Relaxed structures from a DFT study of Nb at the coincidence interface of Mo(110) with N-terminated wurtzite AlN(000-1)

They can include metastable forms and reference structures, such as a clean host or a free molecule. Learned potentials proposed many of the starting structures, and made any amorphous part.

A periodic cell (Al40Mo71N40Nb), relaxed in r2SCAN with the first 32 atoms held:
152
Lattice="-2.7286 7.7175 0 -10.9142 0 0 -1.0442 -0.6612 23.7837" pbc="T T T"
N -10.884 4.419 20.343
N -5.427 4.419 20.343
N -8.123 -0.19 20.369
N -2.667 -0.19 20.369
N -10.875 1.337 20.422
N -5.418 1.337 20.422
N -8.164 2.907 20.392
N -2.707 2.907 20.392
N -13.583 5.993 20.377
N -8.126 5.993 20.377
Al -9.059 1.349 21.027
Al -3.602 1.349 21.027
Al -11.819 2.879 21.017
Al -6.362 2.879 21.017
Al -9.093 4.477 21.002
Al -3.636 4.477 21.002
Al -11.752 5.965 21.004
Al -6.295 5.965 21.004
Al -11.789 -0.212 21.061
Al -6.333 -0.212 21.061
Mo -10.664 1.088 23.52
Mo -5.207 1.088 23.52
Mo -7.94 1.014 23.633
Mo -2.483 1.014 23.633
Mo -8.805 3.602 23.628
Mo -3.348 3.602 23.628
Mo -9.786 6.134 23.608
Mo -4.329 6.134 23.608
Mo -11.526 3.683 23.651
Mo -6.069 3.683 23.651
Mo -12.526 6.201 23.652
Mo -7.07 6.201 23.652
Mo -10.526 0.445 2.016
Mo -7.809 0.44 1.995
Mo -5.069 0.444 2.013
Mo -2.352 0.44 1.996
Mo -11.419 3 2.006
Mo -8.71 2.993 2.013
Mo -5.961 3 2.005
Mo -3.251 2.994 2.015
Mo -12.35 5.574 2.028
Mo -9.606 5.589 2.037
Mo -6.893 5.572 2.027
Mo -4.148 5.59 2.036
Mo -9.612 1.724 4.232
Mo -6.889 1.725 4.243
Mo -4.157 1.726 4.237
Mo -1.429 1.726 4.249
Mo -7.794 4.298 4.244
Mo -2.341 4.298 4.244
Mo -11.442 6.871 4.25
Mo -8.711 6.877 4.235
Mo -5.98 6.874 4.246
Mo -3.253 6.876 4.24
Mo -10.522 4.295 4.252
Mo -5.065 4.296 4.251
Mo -10.527 0.446 6.486
Mo -7.794 0.449 6.47
Mo -5.068 0.449 6.482
Mo -2.341 0.45 6.469
Mo -11.441 3.022 6.455
Mo -8.705 3.019 6.481
Mo -5.976 3.027 6.456
Mo -3.243 3.019 6.477
Mo -12.341 5.587 6.468
Mo -9.62 5.59 6.474
Mo -6.89 5.592 6.457
Mo -4.162 5.594 6.48
Mo -9.637 1.744 8.678
Mo -6.915 1.726 8.721
Mo -4.184 1.744 8.682
Mo -1.46 1.741 8.715
Mo -10.517 4.324 8.694
Mo -7.795 4.3 8.675
Mo -5.07 4.313 8.67
Mo -2.356 4.316 8.709
Mo -11.408 6.894 8.722
Mo -8.689 6.872 8.69
Mo -5.945 6.893 8.727
Mo -3.23 6.882 8.694
Mo -5.121 0.412 10.867
Mo -10.547 0.45 10.853
Mo -7.746 0.485 10.861
Mo -2.304 0.522 10.857
Mo -11.525 3.02 10.906
Mo -8.84 3.018 10.889
Mo -6.062 3.02 10.895
Mo -3.38 3.012 10.895
Mo -9.532 5.526 10.898
Mo -12.196 5.627 10.88
Mo -6.787 5.618 10.854
Nb -4.109 5.603 11.053
N -6.36 -0.189 12.817
N -0.915 -0.24 12.769
N -9.032 1.322 12.757
N -3.572 1.325 12.781
N -9.074 4.397 12.877
N -3.623 4.391 12.909
N -11.77 2.878 13.031
N -6.316 2.881 13.026
N -11.821 5.935 13.021
N -6.342 5.924 12.994
Al -8.161 -0.233 13.498
Al -2.715 -0.233 13.498
Al -10.867 1.329 13.471
Al -5.408 1.345 13.49
Al -8.109 2.872 13.525
Al -2.649 2.867 13.538
Al -10.867 4.413 13.528
Al -13.598 5.941 13.525
Al -8.153 5.954 13.473
Al -5.423 4.399 13.558
N -8.135 -0.195 15.385
N -2.678 -0.198 15.382
N -10.852 1.308 15.366
N -5.391 1.32 15.382
N -8.15 2.871 15.404
N -2.689 2.871 15.414
N -10.857 4.42 15.428
N -5.405 4.419 15.444
N -13.618 5.968 15.403
N -8.156 5.97 15.374
Al -6.33 -0.207 15.992
Al -0.877 -0.207 16.002
Al -9.064 1.331 16.009
Al -3.604 1.332 16.015
Al -11.779 2.866 15.985
Al -6.33 2.864 15.995
Al -9.06 4.427 16.004
Al -3.606 4.421 16.018
Al -11.791 5.968 15.982
Al -6.342 5.97 15.982
N -11.796 -0.197 17.884
N -6.338 -0.198 17.878
N -9.078 1.343 17.896
N -3.619 1.342 17.9
N -11.801 2.866 17.883
N -6.348 2.866 17.889
N -9.062 4.435 17.888
N -3.607 4.433 17.897
N -11.798 5.979 17.872
N -6.343 5.981 17.872
Al -8.14 -0.201 18.486
Al -2.685 -0.201 18.489
Al -10.879 1.334 18.512
Al -5.423 1.333 18.511
Al -8.156 2.89 18.497
Al -2.695 2.889 18.498
Al -10.882 4.424 18.463
Al -5.427 4.424 18.465
Al -13.598 5.981 18.489
Al -8.142 5.982 18.489

A periodic cell (Al40Mo71N40Nb), relaxed in r2SCAN with the first 32 atoms held:
152
Lattice="-2.7286 7.7175 0 -10.9142 0 0 -1.0442 -0.6612 23.7837" pbc="T T T"
N -10.884 4.419 20.343
N -5.427 4.419 20.343
N -8.123 -0.19 20.369
N -2.667 -0.19 20.369
N -10.875 1.337 20.422
N -5.418 1.337 20.422
N -8.164 2.907 20.392
N -2.707 2.907 20.392
N -13.583 5.993 20.377
N -8.126 5.993 20.377
Al -9.059 1.349 21.027
Al -3.602 1.349 21.027
Al -11.819 2.879 21.017
Al -6.362 2.879 21.017
Al -9.093 4.477 21.002
Al -3.636 4.477 21.002
Al -11.752 5.965 21.004
Al -6.295 5.965 21.004
Al -11.789 -0.212 21.061
Al -6.333 -0.212 21.061
Mo -10.664 1.088 23.52
Mo -5.207 1.088 23.52
Mo -7.94 1.014 23.633
Mo -2.483 1.014 23.633
Mo -8.805 3.602 23.628
Mo -3.348 3.602 23.628
Mo -9.786 6.134 23.608
Mo -4.329 6.134 23.608
Mo -11.526 3.683 23.651
Mo -6.069 3.683 23.651
Mo -12.526 6.201 23.652
Mo -7.07 6.201 23.652
Mo -10.524 0.44 2.018
Mo -7.807 0.432 1.996
Mo -5.066 0.44 2.017
Mo -2.349 0.434 1.995
Mo -11.414 2.994 2.005
Mo -8.705 2.988 2.012
Mo -5.959 2.993 2.006
Mo -3.248 2.989 2.013
Mo -12.348 5.567 2.026
Mo -9.602 5.584 2.034
Mo -6.889 5.567 2.028
Mo -4.146 5.584 2.034
Mo -9.605 1.713 4.233
Mo -6.882 1.718 4.247
Mo -4.149 1.712 4.235
Mo -1.427 1.717 4.247
Mo -10.516 4.284 4.247
Mo -7.792 4.29 4.244
Mo -2.332 4.289 4.239
Mo -11.43 6.863 4.248
Mo -8.704 6.867 4.24
Mo -5.975 6.864 4.247
Mo -3.247 6.867 4.237
Mo -5.056 4.284 4.251
Mo -11.427 3.008 6.449
Mo -5.974 3.005 6.448
Mo -10.516 0.434 6.477
Mo -7.79 0.435 6.47
Mo -5.059 0.434 6.481
Mo -2.327 0.432 6.47
Mo -8.695 3.007 6.482
Mo -3.24 3.003 6.485
Mo -12.332 5.572 6.464
Mo -9.607 5.582 6.481
Mo -6.872 5.572 6.462
Mo -4.153 5.575 6.474
Mo -9.633 1.724 8.682
Mo -6.896 1.705 8.73
Mo -4.17 1.727 8.678
Mo -1.441 1.713 8.716
Mo -10.511 4.302 8.693
Mo -7.783 4.281 8.673
Mo -5.05 4.306 8.683
Mo -2.323 4.29 8.679
Mo -8.682 6.843 8.688
Mo -11.402 6.877 8.717
Mo -5.945 6.88 8.72
Mo -3.216 6.854 8.696
Mo -10.546 0.401 10.869
Mo -7.768 0.471 10.863
Mo -2.262 0.478 10.858
Mo -11.527 3.01 10.9
Mo -8.83 2.985 10.895
Mo -6.075 3.015 10.895
Mo -3.369 3.014 10.881
Mo -9.538 5.494 10.877
Mo -4.071 5.513 10.891
Mo -12.197 5.611 10.883
Mo -6.732 5.596 10.871
Nb -5.055 0.396 10.991
N -6.367 -0.152 12.832
N -0.918 -0.17 12.821
N -9.037 1.349 12.768
N -3.61 1.338 12.754
N -9.091 4.417 12.877
N -3.63 4.417 12.873
N -11.784 2.901 13.026
N -6.323 2.908 13.035
N -11.836 5.959 13.012
N -6.388 5.962 13.011
Al -8.175 -0.209 13.505
Al -2.718 -0.214 13.5
Al -10.874 1.364 13.487
Al -5.433 1.386 13.546
Al -8.118 2.9 13.533
Al -2.664 2.894 13.523
Al -10.886 4.434 13.524
Al -5.426 4.442 13.524
Al -13.633 5.976 13.484
Al -8.182 5.971 13.488
N -8.147 -0.176 15.389
N -2.691 -0.174 15.384
N -10.857 1.337 15.38
N -5.403 1.341 15.411
N -8.158 2.893 15.41
N -2.703 2.889 15.401
N -10.87 4.44 15.425
N -5.412 4.444 15.426
N -13.63 5.987 15.383
N -8.175 5.988 15.386
Al -6.346 -0.193 16.006
Al -0.884 -0.189 15.994
Al -9.071 1.352 16.015
Al -3.609 1.352 16.023
Al -11.792 2.886 15.985
Al -6.339 2.897 15.999
Al -9.076 4.444 16.009
Al -3.616 4.444 16.006
Al -11.809 5.985 15.975
Al -6.352 5.988 15.976
N -11.801 -0.187 17.88
N -6.345 -0.188 17.887
N -9.082 1.354 17.901
N -3.623 1.354 17.905
N -11.81 2.878 17.883
N -6.353 2.881 17.891
N -9.071 4.445 17.892
N -3.612 4.444 17.89
N -11.806 5.99 17.869
N -6.348 5.991 17.869
Al -8.148 -0.192 18.487
Al -2.688 -0.192 18.488
Al -10.885 1.344 18.509
Al -5.428 1.345 18.511
Al -8.161 2.901 18.499
Al -2.701 2.902 18.498
Al -10.89 4.435 18.463
Al -5.431 4.437 18.465
Al -13.604 5.991 18.487
Al -8.147 5.99 18.489

A periodic cell (Al40Mo71N40Nb), relaxed in r2SCAN with the first 32 atoms held:
152
Lattice="-2.7286 7.7175 0 -10.9142 0 0 -1.0442 -0.6612 23.7837" pbc="T T T"
N -10.884 4.419 20.343
N -5.427 4.419 20.343
N -8.123 -0.19 20.369
N -2.667 -0.19 20.369
N -10.875 1.337 20.422
N -5.418 1.337 20.422
N -8.164 2.907 20.392
N -2.707 2.907 20.392
N -13.583 5.993 20.377
N -8.126 5.993 20.377
Al -9.059 1.349 21.027
Al -3.602 1.349 21.027
Al -11.819 2.879 21.017
Al -6.362 2.879 21.017
Al -9.093 4.477 21.002
Al -3.636 4.477 21.002
Al -11.752 5.965 21.004
Al -6.295 5.965 21.004
Al -11.789 -0.212 21.061
Al -6.333 -0.212 21.061
Mo -10.664 1.088 23.52
Mo -5.207 1.088 23.52
Mo -7.94 1.014 23.633
Mo -2.483 1.014 23.633
Mo -8.805 3.602 23.628
Mo -3.348 3.602 23.628
Mo -9.786 6.134 23.608
Mo -4.329 6.134 23.608
Mo -11.526 3.683 23.651
Mo -6.069 3.683 23.651
Mo -12.526 6.201 23.652
Mo -7.07 6.201 23.652
Mo -10.527 0.437 2.015
Mo -7.81 0.428 1.994
Mo -5.07 0.437 2.016
Mo -2.353 0.429 1.996
Mo -11.419 2.99 2.006
Mo -8.708 2.985 2.014
Mo -5.962 2.989 2.006
Mo -3.251 2.985 2.014
Mo -12.351 5.564 2.026
Mo -9.606 5.58 2.034
Mo -6.893 5.563 2.026
Mo -4.149 5.58 2.036
Mo -9.61 1.706 4.232
Mo -6.886 1.713 4.248
Mo -4.153 1.708 4.235
Mo -1.431 1.712 4.247
Mo -7.796 4.283 4.241
Mo -2.339 4.282 4.242
Mo -11.437 6.859 4.242
Mo -8.709 6.86 4.236
Mo -5.982 6.859 4.247
Mo -3.251 6.859 4.24
Mo -10.523 4.28 4.251
Mo -5.064 4.28 4.25
Mo -11.434 2.994 6.447
Mo -5.98 2.999 6.449
Mo -10.523 0.424 6.479
Mo -7.795 0.424 6.471
Mo -5.065 0.43 6.484
Mo -2.336 0.422 6.47
Mo -8.705 2.999 6.479
Mo -3.247 2.997 6.482
Mo -12.343 5.561 6.471
Mo -9.621 5.571 6.473
Mo -6.884 5.566 6.466
Mo -4.164 5.57 6.472
Mo -9.638 1.713 8.679
Mo -6.915 1.704 8.713
Mo -4.186 1.705 8.683
Mo -1.46 1.704 8.721
Mo -10.519 4.298 8.687
Mo -7.796 4.277 8.671
Mo -5.054 4.292 8.7
Mo -2.333 4.286 8.67
Mo -8.688 6.841 8.698
Mo -3.231 6.844 8.697
Mo -11.412 6.874 8.723
Mo -5.954 6.863 8.716
Mo -10.572 0.409 10.882
Mo -5.14 0.373 10.868
Mo -2.284 0.439 10.863
Mo -7.748 0.464 10.861
Mo -11.519 2.987 10.891
Mo -8.838 2.984 10.882
Mo -6.099 3.008 10.895
Mo -9.55 5.491 10.886
Mo -4.109 5.535 10.902
Mo -12.211 5.607 10.872
Mo -6.762 5.591 10.878
Nb -3.375 2.974 10.981
N -6.367 -0.167 12.824
N -0.914 -0.177 12.823
N -9.039 1.341 12.756
N -3.562 1.361 12.773
N -9.088 4.413 12.876
N -3.613 4.401 12.888
N -11.793 2.902 13.026
N -6.319 2.903 13.027
N -11.833 5.955 13.006
N -6.373 5.958 13.006
Al -8.172 -0.215 13.5
Al -2.715 -0.21 13.506
Al -10.875 1.363 13.487
Al -5.411 1.366 13.486
Al -8.114 2.893 13.524
Al -10.883 4.432 13.522
Al -5.42 4.433 13.524
Al -13.629 5.972 13.487
Al -8.175 5.973 13.48
Al -2.647 2.895 13.596
N -8.143 -0.179 15.384
N -2.686 -0.178 15.389
N -10.854 1.337 15.38
N -5.394 1.336 15.381
N -8.154 2.888 15.402
N -2.694 2.89 15.445
N -10.866 4.437 15.425
N -5.406 4.439 15.426
N -13.625 5.985 15.386
N -8.168 5.985 15.381
Al -6.337 -0.191 15.992
Al -0.88 -0.19 15.996
Al -9.066 1.349 16.012
Al -3.613 1.344 16.027
Al -11.778 2.885 16.002
Al -6.331 2.885 15.985
Al -9.068 4.442 16.004
Al -3.615 4.449 16.019
Al -11.803 5.984 15.976
Al -6.348 5.983 15.975
N -11.798 -0.187 17.881
N -6.342 -0.188 17.879
N -9.079 1.352 17.899
N -3.623 1.351 17.908
N -11.803 2.877 17.893
N -6.35 2.877 17.884
N -9.067 4.443 17.889
N -3.611 4.446 17.898
N -11.802 5.988 17.869
N -6.346 5.988 17.869
Al -8.143 -0.193 18.485
Al -2.687 -0.194 18.488
Al -10.881 1.342 18.512
Al -5.427 1.342 18.511
Al -8.157 2.899 18.496
Al -2.7 2.9 18.498
Al -10.884 4.435 18.465
Al -5.431 4.434 18.464
Al -13.601 5.991 18.489
Al -8.145 5.99 18.487

A periodic cell (Al40Mo71N40Nb), relaxed in r2SCAN with the first 32 atoms held:
152
Lattice="-2.7286 7.7175 0 -10.9142 0 0 -1.0442 -0.6612 23.7837" pbc="T T T"
N -10.884 4.419 20.343
N -5.427 4.419 20.343
N -8.123 -0.19 20.369
N -2.667 -0.19 20.369
N -10.875 1.337 20.422
N -5.418 1.337 20.422
N -8.164 2.907 20.392
N -2.707 2.907 20.392
N -13.583 5.993 20.377
N -8.126 5.993 20.377
Al -9.059 1.349 21.027
Al -3.602 1.349 21.027
Al -11.819 2.879 21.017
Al -6.362 2.879 21.017
Al -9.093 4.477 21.002
Al -3.636 4.477 21.002
Al -11.752 5.965 21.004
Al -6.295 5.965 21.004
Al -11.789 -0.212 21.061
Al -6.333 -0.212 21.061
Mo -10.664 1.088 23.52
Mo -5.207 1.088 23.52
Mo -7.94 1.014 23.633
Mo -2.483 1.014 23.633
Mo -8.805 3.602 23.628
Mo -3.348 3.602 23.628
Mo -9.786 6.134 23.608
Mo -4.329 6.134 23.608
Mo -11.526 3.683 23.651
Mo -6.069 3.683 23.651
Mo -12.526 6.201 23.652
Mo -7.07 6.201 23.652
Mo -10.528 0.437 2.014
Mo -7.809 0.431 1.994
Mo -5.069 0.438 2.017
Mo -2.352 0.431 1.994
Mo -11.417 2.991 2.006
Mo -8.708 2.986 2.014
Mo -5.961 2.991 2.005
Mo -3.25 2.988 2.014
Mo -12.349 5.566 2.026
Mo -9.604 5.58 2.034
Mo -6.893 5.566 2.028
Mo -4.148 5.581 2.034
Mo -9.607 1.71 4.235
Mo -6.886 1.715 4.248
Mo -4.152 1.709 4.234
Mo -1.428 1.714 4.247
Mo -10.52 4.282 4.249
Mo -7.794 4.285 4.242
Mo -2.339 4.284 4.241
Mo -11.437 6.859 4.243
Mo -8.71 6.864 4.24
Mo -5.977 6.859 4.246
Mo -3.25 6.863 4.236
Mo -5.063 4.282 4.251
Mo -11.433 3 6.448
Mo -5.977 3 6.449
Mo -10.522 0.427 6.479
Mo -7.79 0.431 6.478
Mo -5.062 0.426 6.475
Mo -2.335 0.427 6.471
Mo -8.706 3.004 6.478
Mo -3.241 2.999 6.477
Mo -12.337 5.571 6.465
Mo -9.617 5.573 6.475
Mo -6.885 5.571 6.462
Mo -4.162 5.57 6.477
Mo -9.64 1.717 8.682
Mo -6.92 1.697 8.699
Mo -4.183 1.722 8.686
Mo -1.452 1.708 8.714
Mo -10.515 4.299 8.691
Mo -7.786 4.282 8.685
Mo -5.054 4.31 8.676
Mo -2.329 4.282 8.672
Mo -8.683 6.844 8.697
Mo -11.411 6.868 8.719
Mo -5.95 6.879 8.72
Mo -3.223 6.851 8.699
Mo -10.585 0.396 10.873
Mo -5.13 0.396 10.885
Mo -7.746 0.455 10.857
Mo -2.283 0.47 10.861
Mo -11.539 3 10.897
Mo -8.857 2.972 10.902
Mo -3.345 2.991 10.883
Mo -9.556 5.495 10.895
Mo -4.092 5.494 10.886
Mo -12.2 5.603 10.876
Mo -6.742 5.633 10.879
Nb -6.078 3.004 10.98
N -6.371 -0.175 12.832
N -0.915 -0.171 12.82
N -9.035 1.345 12.762
N -3.578 1.344 12.763
N -9.089 4.411 12.878
N -3.633 4.415 12.882
N -11.781 2.901 13.025
N -11.835 5.956 13.008
N -6.382 5.959 13.019
N -6.311 2.905 13.07
Al -8.174 -0.214 13.504
Al -2.716 -0.212 13.503
Al -5.407 1.349 13.507
Al -10.873 1.362 13.487
Al -8.12 2.893 13.537
Al -2.66 2.894 13.532
Al -10.884 4.433 13.526
Al -13.632 5.975 13.482
Al -8.179 5.97 13.49
Al -5.418 4.452 13.555
N -8.145 -0.179 15.388
N -2.687 -0.178 15.388
N -10.855 1.335 15.38
N -5.395 1.332 15.393
N -8.158 2.889 15.412
N -2.699 2.89 15.408
N -10.868 4.438 15.426
N -5.408 4.443 15.443
N -13.627 5.986 15.383
N -8.171 5.983 15.389
Al -6.341 -0.193 16
Al -0.881 -0.191 15.995
Al -9.07 1.349 16.016
Al -3.608 1.35 16.02
Al -11.789 2.885 15.988
Al -6.333 2.884 15.989
Al -9.073 4.441 16.011
Al -3.61 4.444 16.013
Al -11.806 5.984 15.976
Al -6.351 5.988 15.982
N -11.799 -0.188 17.881
N -6.343 -0.189 17.884
N -9.081 1.352 17.902
N -3.622 1.353 17.904
N -11.807 2.877 17.885
N -6.351 2.877 17.887
N -9.069 4.443 17.894
N -3.609 4.444 17.895
N -11.804 5.988 17.869
N -6.348 5.99 17.873
Al -8.146 -0.193 18.486
Al -2.687 -0.192 18.487
Al -10.884 1.343 18.51
Al -5.426 1.343 18.51
Al -8.158 2.899 18.497
Al -2.7 2.9 18.498
Al -10.888 4.434 18.463
Al -5.43 4.434 18.463
Al -13.602 5.991 18.488
Al -8.146 5.99 18.489

A periodic cell (Al40Mo71N40Nb), relaxed in r2SCAN with the first 32 atoms held:
152
Lattice="-2.7286 7.7175 0 -10.9142 0 0 -1.0442 -0.6612 23.7837" pbc="T T T"
N -10.884 4.419 20.343
N -5.427 4.419 20.343
N -8.123 -0.19 20.369
N -2.667 -0.19 20.369
N -10.875 1.337 20.422
N -5.418 1.337 20.422
N -8.164 2.907 20.392
N -2.707 2.907 20.392
N -13.583 5.993 20.377
N -8.126 5.993 20.377
Al -9.059 1.349 21.027
Al -3.602 1.349 21.027
Al -11.819 2.879 21.017
Al -6.362 2.879 21.017
Al -9.093 4.477 21.002
Al -3.636 4.477 21.002
Al -11.752 5.965 21.004
Al -6.295 5.965 21.004
Al -11.789 -0.212 21.061
Al -6.333 -0.212 21.061
Mo -10.664 1.088 23.52
Mo -5.207 1.088 23.52
Mo -7.94 1.014 23.633
Mo -2.483 1.014 23.633
Mo -8.805 3.602 23.628
Mo -3.348 3.602 23.628
Mo -9.786 6.134 23.608
Mo -4.329 6.134 23.608
Mo -11.526 3.683 23.651
Mo -6.069 3.683 23.651
Mo -12.526 6.201 23.652
Mo -7.07 6.201 23.652
Mo -10.528 0.436 2.014
Mo -7.81 0.428 1.994
Mo -5.072 0.436 2.017
Mo -2.355 0.428 1.994
Mo -11.421 2.988 2.004
Mo -8.71 2.985 2.013
Mo -5.963 2.988 2.007
Mo -3.254 2.986 2.012
Mo -12.352 5.564 2.028
Mo -9.608 5.578 2.036
Mo -6.895 5.562 2.027
Mo -4.151 5.58 2.035
Mo -9.614 1.705 4.231
Mo -6.893 1.712 4.247
Mo -4.155 1.703 4.236
Mo -1.433 1.712 4.243
Mo -7.798 4.282 4.243
Mo -2.341 4.28 4.239
Mo -11.442 6.857 4.244
Mo -8.713 6.859 4.239
Mo -5.984 6.857 4.246
Mo -3.258 6.859 4.241
Mo -10.522 4.279 4.25
Mo -5.067 4.278 4.251
Mo -11.441 2.992 6.448
Mo -5.979 2.994 6.447
Mo -10.53 0.426 6.478
Mo -7.8 0.425 6.472
Mo -5.076 0.427 6.475
Mo -2.346 0.418 6.479
Mo -8.706 3 6.484
Mo -3.251 2.994 6.482
Mo -12.346 5.563 6.463
Mo -9.627 5.568 6.471
Mo -6.889 5.563 6.466
Mo -4.162 5.565 6.468
Mo -9.648 1.71 8.687
Mo -6.921 1.696 8.713
Mo -4.187 1.714 8.682
Mo -1.461 1.705 8.72
Mo -10.527 4.294 8.689
Mo -7.802 4.265 8.67
Mo -5.07 4.293 8.698
Mo -2.339 4.276 8.671
Mo -8.688 6.837 8.702
Mo -3.233 6.842 8.692
Mo -11.422 6.868 8.714
Mo -5.953 6.876 8.708
Mo -10.592 0.389 10.871
Mo -5.142 0.4 10.88
Mo -7.756 0.455 10.861
Mo -2.292 0.462 10.859
Mo -11.547 2.996 10.899
Mo -8.844 2.968 10.884
Mo -6.068 2.971 10.898
Mo -3.373 2.973 10.897
Mo -9.582 5.496 10.883
Mo -4.074 5.483 10.887
Mo -12.219 5.601 10.868
Nb -6.784 5.572 10.973
N -6.366 -0.162 12.843
N -0.908 -0.171 12.824
N -9.029 1.349 12.758
N -3.571 1.347 12.762
N -9.066 4.427 12.87
N -3.617 4.416 12.884
N -11.767 2.903 13.027
N -6.308 2.903 13.033
N -11.824 5.958 13.003
N -6.384 5.955 13.041
Al -8.17 -0.207 13.505
Al -2.707 -0.207 13.507
Al -10.863 1.364 13.486
Al -5.405 1.366 13.497
Al -8.102 2.896 13.524
Al -2.646 2.897 13.532
Al -10.871 4.436 13.521
Al -5.405 4.428 13.54
Al -13.622 5.975 13.483
Al -8.194 5.99 13.525
N -8.14 -0.176 15.389
N -2.681 -0.175 15.39
N -10.848 1.337 15.379
N -5.39 1.338 15.388
N -8.149 2.893 15.404
N -2.691 2.891 15.408
N -10.859 4.441 15.422
N -5.402 4.44 15.435
N -13.619 5.987 15.383
N -8.168 5.988 15.405
Al -6.337 -0.184 16.004
Al -0.874 -0.188 15.995
Al -9.063 1.353 16.014
Al -3.604 1.353 16.019
Al -11.782 2.887 15.986
Al -6.327 2.887 15.991
Al -9.067 4.44 16.015
Al -3.604 4.444 16.01
Al -11.8 5.985 15.976
Al -6.341 5.987 15.98
N -11.795 -0.187 17.881
N -6.34 -0.185 17.886
N -9.077 1.354 17.9
N -3.619 1.354 17.903
N -11.803 2.879 17.884
N -6.348 2.879 17.887
N -9.066 4.443 17.895
N -3.606 4.445 17.893
N -11.8 5.989 17.869
N -6.343 5.991 17.872
Al -8.143 -0.192 18.487
Al -2.684 -0.191 18.487
Al -10.88 1.344 18.51
Al -5.423 1.345 18.512
Al -8.155 2.9 18.499
Al -2.696 2.901 18.497
Al -10.885 4.435 18.464
Al -5.427 4.435 18.463
Al -13.599 5.991 18.488
Al -8.142 5.991 18.488

A periodic cell (Al40Mo71N40Nb), relaxed in r2SCAN with the first 32 atoms held:
152
Lattice="-2.7286 7.7175 0 -10.9142 0 0 -1.0442 -0.6612 23.7837" pbc="T T T"
N -10.884 4.419 20.343
N -5.427 4.419 20.343
N -8.123 -0.19 20.369
N -2.667 -0.19 20.369
N -10.875 1.337 20.422
N -5.418 1.337 20.422
N -8.164 2.907 20.392
N -2.707 2.907 20.392
N -13.583 5.993 20.377
N -8.126 5.993 20.377
Al -9.059 1.349 21.027
Al -3.602 1.349 21.027
Al -11.819 2.879 21.017
Al -6.362 2.879 21.017
Al -9.093 4.477 21.002
Al -3.636 4.477 21.002
Al -11.752 5.965 21.004
Al -6.295 5.965 21.004
Al -11.789 -0.212 21.061
Al -6.333 -0.212 21.061
Mo -10.664 1.088 23.52
Mo -5.207 1.088 23.52
Mo -7.94 1.014 23.633
Mo -2.483 1.014 23.633
Mo -8.805 3.602 23.628
Mo -3.348 3.602 23.628
Mo -9.786 6.134 23.608
Mo -4.329 6.134 23.608
Mo -11.526 3.683 23.651
Mo -6.069 3.683 23.651
Mo -12.526 6.201 23.652
Mo -7.07 6.201 23.652
Mo -10.526 0.439 2.016
Mo -7.809 0.431 1.995
Mo -5.07 0.437 2.016
Mo -2.352 0.431 1.995
Mo -11.418 2.991 2.005
Mo -8.707 2.988 2.013
Mo -5.961 2.991 2.004
Mo -3.251 2.987 2.014
Mo -12.35 5.566 2.026
Mo -9.606 5.582 2.034
Mo -6.892 5.566 2.026
Mo -4.147 5.582 2.035
Mo -9.611 1.709 4.235
Mo -6.888 1.716 4.245
Mo -4.152 1.71 4.232
Mo -1.429 1.714 4.247
Mo -10.52 4.283 4.248
Mo -7.796 4.284 4.24
Mo -2.336 4.284 4.243
Mo -11.436 6.861 4.245
Mo -8.707 6.864 4.239
Mo -5.979 6.861 4.246
Mo -3.251 6.863 4.237
Mo -5.064 4.284 4.251
Mo -5.978 3.003 6.446
Mo -10.519 0.429 6.477
Mo -7.793 0.43 6.472
Mo -5.07 0.432 6.475
Mo -2.337 0.428 6.471
Mo -11.436 2.997 6.455
Mo -8.703 3.005 6.481
Mo -3.247 3.003 6.478
Mo -12.336 5.569 6.463
Mo -9.617 5.571 6.475
Mo -6.88 5.574 6.47
Mo -4.155 5.573 6.471
Mo -9.638 1.718 8.689
Mo -6.911 1.708 8.715
Mo -4.179 1.72 8.682
Mo -1.446 1.714 8.706
Mo -10.514 4.307 8.692
Mo -7.792 4.277 8.677
Mo -5.059 4.299 8.685
Mo -2.332 4.285 8.677
Mo -3.228 6.846 8.696
Mo -11.406 6.877 8.716
Mo -8.684 6.852 8.701
Mo -5.958 6.864 8.704
Mo -10.521 0.395 10.89
Mo -5.129 0.407 10.878
Mo -7.749 0.473 10.857
Nb -2.285 0.475 10.921
Mo -11.534 3.016 10.897
Mo -8.825 2.999 10.892
Mo -6.082 3.002 10.904
Mo -3.375 3.014 10.881
Mo -9.548 5.5 10.889
Mo -4.083 5.491 10.88
Mo -12.196 5.613 10.887
Mo -6.751 5.591 10.867
N -6.368 -0.167 12.822
N -0.922 -0.17 12.837
N -9.038 1.342 12.758
N -3.574 1.335 12.779
N -9.081 4.417 12.874
N -3.626 4.416 12.883
N -11.774 2.903 13.028
N -6.317 2.905 13.03
N -11.834 5.956 13.014
N -6.367 5.968 13.002
Al -8.17 -0.214 13.501
Al -10.872 1.364 13.494
Al -5.41 1.366 13.493
Al -8.112 2.894 13.528
Al -2.655 2.897 13.532
Al -10.877 4.435 13.527
Al -5.42 4.438 13.524
Al -13.633 5.976 13.488
Al -8.17 5.978 13.479
Al -2.716 -0.215 13.552
N -8.142 -0.178 15.386
N -2.686 -0.18 15.415
N -10.853 1.336 15.385
N -5.395 1.337 15.384
N -8.154 2.89 15.405
N -2.696 2.89 15.409
N -10.864 4.439 15.426
N -5.409 4.441 15.426
N -13.625 5.987 15.388
N -8.166 5.986 15.381
Al -6.337 -0.191 15.994
Al -0.875 -0.19 16.005
Al -9.065 1.35 16.015
Al -3.612 1.355 16.023
Al -11.787 2.887 15.989
Al -6.331 2.886 15.987
Al -9.068 4.443 16.006
Al -3.612 4.443 16.008
Al -11.803 5.985 15.975
Al -6.35 5.98 15.987
N -11.797 -0.187 17.887
N -6.341 -0.188 17.881
N -9.078 1.353 17.901
N -3.623 1.354 17.906
N -11.806 2.878 17.886
N -6.35 2.878 17.885
N -9.067 4.444 17.89
N -3.61 4.444 17.892
N -11.802 5.989 17.869
N -6.347 5.987 17.875
Al -8.143 -0.192 18.486
Al -2.687 -0.192 18.487
Al -10.881 1.345 18.511
Al -5.426 1.343 18.51
Al -8.157 2.9 18.497
Al -2.699 2.901 18.498
Al -10.886 4.435 18.462
Al -5.429 4.433 18.464
Al -13.6 5.99 18.488
Al -8.146 5.99 18.489
